Relaxed crystal structures

Cu2InGaO4 (P-3m1), relaxed in r2SCAN:
{"group": "P-3m1", "cell": {"a": 3.136, "c": 11.548}, "sites": [["Cu", "2d", "1/3", "2/3", 0.2583], ["In", "1a", 0, 0, 0], ["Ga", "1b", 0, 0, 0.5], ["O", "2d", "1/3", "2/3", 0.099], ["O", "2d", "1/3", "2/3", 0.4176]]}

SrNdCuGaO5 (Cm), relaxed in r2SCAN:
{"group": "Cm", "cell": {"a": 7.649, "b": 16.336, "c": 5.301, "beta": 133.74}, "sites": [["Sr", "4b", 0, 0.1398, 0], ["Nd", "4b", 0.0378, 0.3516, 0.0418], ["Cu", "4b", 0.0198, 0.2498, 0.5199], ["Ga", "2a", 0.0742, 0, 0.6137], ["Ga", "2a", 0.4429, 0, 0.4734], ["O", "2a", 0.1307, 0, 0.0201], ["O", "2a", 0.3931, 0, 0.7857], ["O", "4b", 0.0593, 0.3989, 0.5122], ["O", "4b", 0.2668, 0.2452, 0.0184], ["O", "4b", 0.2719, 0.2425, 0.5237], ["O", "4b", 0.4387, 0.4011, 0.4087]]}
